Relaxed point defects in SbIn6As11Al6 (P2221)

Each is one defect in a periodic cell, named by the atoms that it adds and removes. Nearby atoms may have rearranged, and its site needn't be the most stable one. Unless it was free, the lattice is the bulk crystal's, which may come from another functional.

One interstitial H atom (Al48As88HIn48Sb8, charge +1), loosely relaxed in r2SCAN+rVV10:
193
Lattice="0 0 -11.8122 11.8096 0 -5.9061 0 -35.3531 0" pbc="T T T"
In 11.797 -27.803 -16.231
In 8.849 -24.904 -16.234
Al 11.806 -22.028 -16.239
In 11.649 -33.388 -16.089
As 7.379 -20.58 -14.92
As 7.414 -8.98 -14.926
As 7.336 -31.968 -14.777
As 10.49 -23.482 -14.756
As 10.181 -17.682 -14.767
As 10.505 -11.88 -14.781
As 10.262 -6.058 -14.829
As 7.367 -3.371 -14.773
Sb 10.268 -35.349 -14.745
As 10.253 -29.315 -14.707
As 7.396 -26.391 -14.611
As 7.388 -14.781 -14.613
In 8.827 -33.497 -13.265
Al 5.906 -30.602 -13.287
Al 11.807 -30.615 -13.271
Al 8.853 -27.851 -13.281
Al 5.899 -24.951 -13.283
Al 11.805 -24.942 -13.286
In 2.95 -22.027 -13.284
In 8.852 -22.024 -13.286
In 5.904 -19.129 -13.287
In 11.808 -19.131 -13.288
Al 8.859 -16.233 -13.29
Al 5.911 -13.333 -13.294
In 8.866 -10.457 -13.298
In 5.92 -7.556 -13.3
Al 8.864 -4.7 -13.304
In 5.914 -1.763 -13.305
In 2.892 -33.37 -13.231
As 4.402 -26.388 -11.954
As 10.306 -26.379 -11.962
As 4.432 -14.781 -11.974
As 10.337 -14.78 -11.974
Sb 1.654 -0.204 -11.957
As 1.54 -29.299 -11.856
As 7.452 -29.299 -11.851
As 4.52 -3.444 -11.862
As 10.377 -3.378 -11.852
As 10.36 -31.974 -11.788
As 4.479 -31.944 -11.756
As 1.309 -23.483 -11.815
As 7.213 -23.483 -11.817
As 1.631 -17.682 -11.814
As 7.536 -17.681 -11.812
As 1.323 -11.881 -11.816
As 7.227 -11.879 -11.814
As 1.56 -6.064 -11.77
As 7.485 -6.072 -11.776
Sb 7.42 -0.015 -11.819
As 4.425 -20.581 -11.654
As 10.331 -20.582 -11.653
As 4.422 -8.975 -11.672
As 10.329 -8.986 -11.675
H 0.465 -35.292 -10.729
Al 0.008 -10.416 -10.35
In 8.876 -1.842 -10.35
In 5.908 -33.623 -10.33
In 11.754 -33.62 -10.303
Al 8.849 -30.658 -10.327
Al 2.967 -30.612 -10.326
In 5.903 -27.801 -10.324
In 11.798 -27.795 -10.333
In 2.947 -24.904 -10.333
In 8.852 -24.899 -10.333
Al 5.9 -22.028 -10.334
Al 11.807 -22.027 -10.331
Al 2.951 -19.128 -10.334
Al 8.856 -19.129 -10.334
In 0.003 -16.229 -10.337
In 5.907 -16.227 -10.337
In 2.958 -13.333 -10.341
In 8.863 -13.331 -10.341
Al 5.915 -10.413 -10.344
Al 2.966 -7.513 -10.343
Al 8.876 -7.523 -10.348
Al 0.009 -4.751 -10.346
Al 5.945 -4.769 -10.339
In 3.057 -1.953 -10.323
As 1.475 -20.582 -9.015
As 7.38 -20.584 -9.014
As 1.507 -8.983 -9.025
As 7.411 -8.977 -9.018
As 7.343 -31.988 -8.869
As 4.584 -23.481 -8.85
As 4.278 -17.681 -8.86
As 10.182 -17.682 -8.862
As 4.6 -11.88 -8.874
As 10.504 -11.88 -8.872
As 4.367 -6.059 -8.918
As 10.268 -6.059 -8.928
As 1.456 -3.397 -8.855
As 7.37 -3.382 -8.857
Sb 4.376 -0.014 -8.867
As 1.508 -31.957 -8.836
As 4.356 -29.289 -8.781
As 10.235 -29.283 -8.81
As 10.493 -23.483 -8.849
Sb 10.249 -0.009 -8.803
As 1.49 -26.382 -8.706
As 7.393 -26.371 -8.705
As 1.483 -14.781 -8.707
As 7.389 -14.78 -8.708
In 11.784 -1.866 -7.486
Al 5.898 -30.637 -7.374
Al 11.796 -30.579 -7.397
Al 2.946 -27.835 -7.371
Al 8.84 -27.836 -7.376
Al 5.896 -24.939 -7.375
Al 11.802 -24.946 -7.375
In 2.947 -22.026 -7.379
In 8.854 -22.027 -7.378
In 5.904 -19.131 -7.381
Al 2.955 -16.233 -7.383
Al 8.86 -16.234 -7.385
Al 0.006 -13.333 -7.388
Al 5.912 -13.332 -7.389
In 2.96 -10.457 -7.393
In 8.866 -10.454 -7.391
In 0.004 -7.565 -7.406
In 5.913 -7.559 -7.39
Al 2.961 -4.716 -7.384
Al 8.862 -4.714 -7.396
In 0.028 -1.758 -7.4
In 5.909 -1.769 -7.402
In 2.954 -33.566 -7.336
In 8.759 -33.567 -7.332
As 4.433 -14.78 -6.068
As 10.337 -14.782 -6.068
As 10.314 -31.953 -5.95
As 1.543 -29.29 -5.952
As 7.44 -29.299 -5.959
As 4.401 -26.375 -6.044
As 10.304 -26.384 -6.047
As 4.447 -31.987 -5.877
As 1.309 -23.481 -5.908
As 7.214 -23.481 -5.906
As 1.631 -17.682 -5.908
As 7.536 -17.682 -5.908
As 1.324 -11.882 -5.908
As 7.229 -11.88 -5.908
As 1.56 -6.082 -5.879
As 7.462 -6.059 -5.866
As 4.464 -3.379 -5.93
As 10.367 -3.397 -5.927
Sb 1.48 -0.008 -5.866
As 4.42 -8.986 -5.768
As 10.323 -8.976 -5.769
Sb 7.316 -0.006 -5.828
As 4.425 -20.583 -5.748
As 10.332 -20.582 -5.749
Al 0.005 -4.765 -4.472
In 8.861 -1.83 -4.467
Al 2.945 -30.646 -4.437
Al 8.834 -30.641 -4.428
In 5.891 -27.806 -4.424
In 2.944 -24.899 -4.42
Al 5.9 -22.028 -4.424
Al 2.952 -19.128 -4.429
Al 8.856 -19.128 -4.429
In 0.003 -16.228 -4.432
In 5.907 -16.228 -4.432
In 2.961 -13.333 -4.433
In 8.864 -13.334 -4.435
Al 0.013 -10.419 -4.438
Al 5.916 -10.417 -4.438
Al 2.965 -7.521 -4.444
Al 8.864 -7.512 -4.444
Al 5.916 -4.734 -4.445
In 2.965 -1.837 -4.435
In 5.812 -33.605 -4.329
As 1.478 -20.582 -3.108
As 1.507 -8.979 -3.111
As 1.397 -31.946 -2.989
As 4.278 -17.681 -2.955
As 4.6 -11.878 -2.965
As 4.373 -6.068 -3.026
As 1.474 -3.438 -2.994
As 4.34 -29.306 -2.895
As 4.589 -23.485 -2.94
Sb 4.278 -35.344 -2.835
As 1.488 -26.383 -2.798
As 1.484 -14.781 -2.802
Al 2.943 -27.846 -1.472
In 0 -19.131 -1.476
Al 2.955 -16.233 -1.478
Al 0.006 -13.334 -1.483
In 2.962 -10.452 -1.482
In 0.008 -7.554 -1.492
Al 2.967 -4.735 -1.493

One interstitial H atom (Al48As88HIn48Sb8, charge -1), loosely relaxed in r2SCAN+rVV10:
193
Lattice="0 0 -11.8122 11.8096 0 -5.9061 0 -35.3531 0" pbc="T T T"
In 8.834 -24.996 -16.174
Al 8.861 -19.126 -16.238
Al 11.807 -10.4 -16.243
As 10.231 -29.316 -14.935
As 7.394 -20.583 -14.919
As 7.397 -8.963 -14.914
Sb 10.316 -35.344 -14.804
As 7.345 -31.98 -14.795
As 10.504 -23.486 -14.775
As 10.184 -17.674 -14.761
As 10.496 -11.869 -14.77
As 10.255 -6.048 -14.822
As 7.351 -3.369 -14.754
As 7.385 -14.773 -14.606
As 7.516 -26.509 -14.48
In 8.829 -33.571 -13.325
Al 5.881 -30.648 -13.284
Al 2.977 -27.867 -13.292
Al 5.962 -25.006 -13.308
In 2.978 -22.064 -13.288
In 8.871 -22.053 -13.289
In 5.912 -19.143 -13.287
Al 2.956 -16.228 -13.287
Al 8.859 -16.229 -13.284
Al 5.906 -13.322 -13.288
In 8.856 -10.432 -13.29
In 5.9 -7.521 -13.29
In 11.807 -7.522 -13.288
Al 8.852 -4.687 -13.296
In 5.883 -1.757 -13.293
In 11.795 -1.732 -13.294
Al 11.467 -30.329 -13.054
Al 9.149 -28.118 -13.098
H 10.381 -29.194 -12.2
As 4.427 -26.391 -11.962
As 4.429 -14.773 -11.967
As 10.334 -14.772 -11.966
As 1.564 -29.326 -11.903
As 10.354 -26.311 -11.935
Sb 1.471 -35.318 -11.78
As 10.286 -32.074 -11.768
As 4.416 -31.986 -11.787
As 7.425 -29.363 -11.841
As 1.326 -23.479 -11.805
As 7.214 -23.48 -11.821
As 1.632 -17.676 -11.812
As 7.54 -17.682 -11.807
As 1.315 -11.868 -11.807
As 7.219 -11.868 -11.808
As 1.546 -6.048 -11.762
As 7.452 -6.041 -11.759
As 4.438 -3.376 -11.825
As 10.355 -3.376 -11.838
Sb 7.384 -0.012 -11.819
As 4.429 -20.58 -11.652
As 10.338 -20.582 -11.655
As 4.41 -8.966 -11.664
As 10.313 -8.965 -11.663
In 0.034 -27.807 -10.405
In 8.842 -1.825 -10.356
In 5.893 -33.59 -10.34
In 0.034 -33.494 -10.278
Al 2.889 -30.683 -10.299
Al 8.833 -30.704 -10.326
In 5.909 -27.838 -10.339
In 2.964 -24.937 -10.334
In 8.851 -24.897 -10.329
Al 0.008 -22.028 -10.334
Al 5.908 -22.035 -10.334
Al 2.956 -19.127 -10.334
Al 8.862 -19.137 -10.329
In 0.002 -16.225 -10.335
In 5.908 -16.228 -10.335
In 2.954 -13.318 -10.335
In 8.858 -13.318 -10.336
Al 5.905 -10.399 -10.335
Al 11.808 -10.399 -10.337
Al 2.948 -7.495 -10.339
Al 8.853 -7.491 -10.339
Al -0.001 -4.713 -10.335
Al 5.895 -4.711 -10.336
Al 11.805 -4.704 -10.335
In 2.946 -1.794 -10.344
As 1.489 -20.58 -9.009
As 7.394 -20.594 -9.004
As 1.49 -8.965 -9.008
As 7.397 -8.964 -9.008
Sb 4.369 -35.326 -8.854
As 4.602 -23.492 -8.851
As 10.507 -23.47 -8.852
As 4.281 -17.678 -8.854
As 10.186 -17.679 -8.857
As 4.592 -11.868 -8.863
As 10.496 -11.868 -8.864
As 4.345 -6.046 -8.915
As 10.25 -6.04 -8.918
Sb 10.304 -0.027 -8.887
As 7.327 -31.998 -8.842
As 1.318 -31.818 -8.751
As 4.337 -29.307 -8.821
As 10.258 -29.303 -8.839
As 1.445 -3.363 -8.849
As 7.336 -3.363 -8.845
As 1.497 -26.398 -8.708
As 7.402 -26.387 -8.718
As 1.481 -14.772 -8.702
As 7.386 -14.773 -8.703
In 8.848 -33.573 -7.412
In 2.881 -33.453 -7.449
Al 5.866 -30.632 -7.387
Al 11.789 -30.632 -7.411
Al 2.968 -27.86 -7.37
Al 8.867 -27.866 -7.401
Al 5.915 -24.962 -7.37
Al 0.023 -24.928 -7.387
In 8.865 -22.058 -7.357
In 2.971 -22.04 -7.38
In 0.005 -19.138 -7.381
In 5.914 -19.141 -7.381
Al 2.956 -16.229 -7.381
Al 8.862 -16.228 -7.383
Al 0.001 -13.322 -7.383
Al 5.906 -13.323 -7.383
In 2.951 -10.432 -7.384
In 8.855 -10.434 -7.384
In 5.899 -7.524 -7.384
In 11.801 -7.522 -7.387
Al 2.944 -4.68 -7.388
Al 8.846 -4.68 -7.39
In 5.88 -1.728 -7.384
In 11.801 -1.734 -7.364
As 10.307 -26.368 -6.073
As 4.428 -14.771 -6.061
As 10.333 -14.771 -6.061
As 7.423 -29.299 -6
As 4.442 -26.402 -6.031
As 4.429 -31.991 -5.902
As 10.349 -32.017 -5.945
As 1.57 -29.274 -5.936
As 1.343 -23.479 -5.902
As 7.239 -23.515 -5.881
As 1.636 -17.678 -5.904
As 7.54 -17.674 -5.905
As 1.314 -11.868 -5.902
As 7.218 -11.869 -5.901
As 1.548 -6.04 -5.851
As 7.454 -6.046 -5.856
As 4.45 -3.375 -5.924
As 10.356 -3.383 -5.924
Sb 1.531 0.003 -5.94
Sb 7.401 -0.007 -5.898
As 4.409 -8.967 -5.757
As 10.313 -8.967 -5.76
As 4.441 -20.582 -5.744
As 10.338 -20.573 -5.745
Al 8.815 -30.696 -4.531
In 0.016 -33.622 -4.447
In 5.885 -33.592 -4.439
Al 2.951 -30.657 -4.437
In 0.02 -27.779 -4.425
In 5.974 -27.802 -4.37
In 2.971 -24.936 -4.419
Al 0.015 -22.031 -4.431
Al 5.918 -22.046 -4.426
Al 2.963 -19.131 -4.427
In 0.004 -16.227 -4.429
In 5.907 -16.226 -4.429
In 2.953 -13.318 -4.429
In 8.857 -13.319 -4.429
Al 5.904 -10.399 -4.429
Al 2.95 -7.491 -4.432
Al 8.856 -7.494 -4.433
Al 5.904 -4.712 -4.434
In 2.947 -1.812 -4.44
In 8.861 -1.818 -4.436
As 1.501 -20.589 -3.103
As 1.49 -8.963 -3.104
As 1.441 -31.984 -2.985
As 4.591 -11.868 -2.956
As 4.349 -6.042 -3.01
Sb 4.385 0.001 -2.955
As 4.365 -29.312 -2.913
As 4.626 -23.508 -2.943
As 4.282 -17.677 -2.948
As 1.442 -3.359 -2.934
As 1.515 -26.372 -2.768
As 1.48 -14.772 -2.795
In 2.929 -33.535 -1.478
Al 0.007 -24.939 -1.47
In 0.01 -19.144 -1.48
Al 0.001 -13.321 -1.476
In 2.95 -10.43 -1.478
Al 2.942 -4.685 -1.481

One interstitial H atom (Al48As88HIn48Sb8, atomic moments summing to 0.5 μB), relaxed in r2SCAN+rVV10:
193
Lattice="0 0 -11.8122 11.8096 0 -5.9061 0 -35.3531 0" pbc="T T T"
In 11.791 -33.47 -16.235
In 11.794 -27.819 -16.233
In 8.842 -24.913 -16.229
Al 11.801 -22.024 -16.235
As 7.378 -20.574 -14.917
As 7.422 -8.968 -14.931
Sb 10.319 -35.309 -14.779
As 7.325 -31.969 -14.769
As 10.484 -23.478 -14.756
As 10.181 -17.673 -14.767
As 10.51 -11.871 -14.784
As 10.283 -6.04 -14.846
As 7.396 -3.368 -14.793
As 10.238 -29.303 -14.703
As 7.382 -26.386 -14.607
As 7.39 -14.773 -14.616
In 8.856 -33.514 -13.297
Al 5.891 -30.616 -13.279
Al 11.799 -30.61 -13.273
Al 8.842 -27.85 -13.276
Al 5.891 -24.948 -13.279
Al 11.798 -24.942 -13.284
In 2.943 -22.029 -13.28
In 8.848 -22.028 -13.282
In 5.9 -19.126 -13.285
In 11.805 -19.127 -13.286
Al 8.858 -16.226 -13.29
Al 5.913 -13.324 -13.296
In 8.871 -10.441 -13.303
In 5.929 -7.535 -13.306
Al 8.881 -4.688 -13.312
In 5.947 -1.755 -13.331
In 2.806 -33.506 -13.137
As 4.398 -26.386 -11.951
As 10.299 -26.371 -11.959
As 4.432 -14.772 -11.975
As 10.336 -14.772 -11.975
As 1.539 -29.3 -11.858
As 4.544 -3.435 -11.883
As 10.391 -3.365 -11.865
Sb 7.421 -35.348 -11.83
As 4.448 -31.956 -11.777
As 10.35 -31.964 -11.792
As 7.445 -29.299 -11.849
As 1.304 -23.479 -11.808
As 7.207 -23.477 -11.811
As 1.629 -17.674 -11.813
As 7.534 -17.674 -11.812
As 1.327 -11.873 -11.822
As 7.231 -11.871 -11.82
As 7.5 -6.065 -11.781
As 1.572 -6.048 -11.779
As 4.42 -20.575 -11.653
As 10.325 -20.576 -11.652
As 4.431 -8.968 -11.681
As 10.341 -8.978 -11.686
Sb 1.347 -0.228 -11.64
H 0.24 -1.076 -10.494
Al 0.014 -10.405 -10.355
Al 2.974 -7.499 -10.355
Al 8.887 -7.515 -10.356
Al 0.027 -4.706 -10.362
In 8.883 -1.818 -10.368
In 5.913 -33.588 -10.344
In 11.778 -33.59 -10.318
Al 8.848 -30.656 -10.323
Al 2.967 -30.622 -10.32
In 5.902 -27.808 -10.32
In 11.795 -27.796 -10.332
In 2.939 -24.915 -10.327
In 8.847 -24.902 -10.327
Al 5.893 -22.025 -10.33
Al 11.802 -22.023 -10.328
Al 2.948 -19.122 -10.333
Al 8.852 -19.124 -10.332
In 0.001 -16.219 -10.338
In 5.905 -16.219 -10.337
In 2.96 -13.32 -10.342
In 8.865 -13.318 -10.343
Al 5.919 -10.405 -10.348
Al 5.956 -4.753 -10.348
In 3.099 -1.922 -10.347
As 1.473 -20.575 -9.011
As 7.377 -20.578 -9.011
As 1.513 -8.974 -9.034
As 7.42 -8.974 -9.027
Sb 4.405 -35.346 -8.872
As 7.352 -31.983 -8.857
As 1.473 -31.927 -8.852
As 4.275 -17.674 -8.859
As 10.18 -17.674 -8.862
As 4.603 -11.872 -8.877
As 10.508 -11.871 -8.876
As 4.381 -6.059 -8.929
As 10.274 -6.052 -8.938
As 1.5 -3.391 -8.858
As 7.381 -3.368 -8.868
Sb 10.266 -35.337 -8.828
As 4.357 -29.286 -8.779
As 10.236 -29.275 -8.81
As 4.578 -23.479 -8.849
As 10.488 -23.476 -8.846
As 1.48 -26.384 -8.702
As 7.389 -26.368 -8.7
As 1.485 -14.773 -8.709
As 7.391 -14.772 -8.71
In 2.93 -33.543 -7.381
Al 5.894 -30.64 -7.367
Al 11.788 -30.594 -7.4
Al 2.941 -27.844 -7.367
Al 8.837 -27.842 -7.372
Al 5.891 -24.94 -7.372
Al 11.795 -24.944 -7.37
In 2.943 -22.029 -7.376
In 8.848 -22.028 -7.374
In 5.9 -19.127 -7.379
In 11.806 -19.127 -7.381
Al 2.954 -16.225 -7.383
Al 8.859 -16.226 -7.385
Al 0.007 -13.324 -7.391
Al 5.914 -13.322 -7.39
In 2.963 -10.441 -7.399
In 8.873 -10.437 -7.394
In 5.921 -7.55 -7.399
In 0.015 -7.541 -7.417
Al 2.974 -4.716 -7.391
Al 8.866 -4.706 -7.404
In 0.036 -1.741 -7.436
In 5.936 -1.743 -7.399
In 8.792 -33.551 -7.313
As 4.434 -14.772 -6.069
As 10.337 -14.772 -6.07
As 7.432 -29.294 -5.951
As 4.394 -26.37 -6.042
As 10.3 -26.382 -6.043
As 10.373 -3.387 -5.965
As 4.433 -31.991 -5.88
As 10.322 -31.929 -5.921
As 1.537 -29.29 -5.944
As 1.302 -23.476 -5.905
As 7.208 -23.477 -5.901
As 1.629 -17.675 -5.907
As 7.535 -17.674 -5.907
As 1.328 -11.874 -5.915
As 7.233 -11.871 -5.913
As 1.57 -6.077 -5.878
As 7.467 -6.06 -5.876
As 4.484 -3.378 -5.949
Sb 1.491 0.002 -5.89
Sb 7.33 -35.342 -5.807
As 4.427 -8.981 -5.774
As 10.333 -8.965 -5.775
As 4.421 -20.577 -5.747
As 10.327 -20.575 -5.747
Al 0.012 -4.746 -4.479
Al 5.931 -4.722 -4.453
In 2.983 -1.827 -4.464
In 8.912 -1.804 -4.46
Al 2.934 -30.66 -4.424
Al 8.826 -30.647 -4.422
In 5.879 -27.814 -4.42
In 2.938 -24.903 -4.417
Al 5.896 -22.024 -4.421
Al 2.949 -19.123 -4.427
Al 8.854 -19.122 -4.427
In 0.001 -16.219 -4.432
In 5.906 -16.22 -4.431
In 2.963 -13.319 -4.436
In 8.866 -13.32 -4.437
Al 0.018 -10.407 -4.443
Al 5.924 -10.404 -4.44
Al 2.971 -7.514 -4.447
Al 8.877 -7.494 -4.449
In 5.783 -33.605 -4.31
As 1.475 -20.576 -3.105
As 1.51 -8.973 -3.114
As 1.421 -31.964 -2.958
As 4.276 -17.674 -2.954
As 4.605 -11.87 -2.968
As 4.381 -6.06 -3.036
As 1.492 -3.425 -3.011
As 4.332 -29.304 -2.892
As 4.582 -23.477 -2.938
As 1.481 -26.374 -2.793
As 1.486 -14.773 -2.805
Sb 4.26 -0.016 -2.819
In 0.002 -1.831 -1.606
Al 2.936 -27.848 -1.47
Al 2.954 -16.226 -1.478
Al 0.008 -13.324 -1.486
In 2.967 -10.438 -1.487
In 0.017 -7.53 -1.497
Al 2.979 -4.715 -1.505
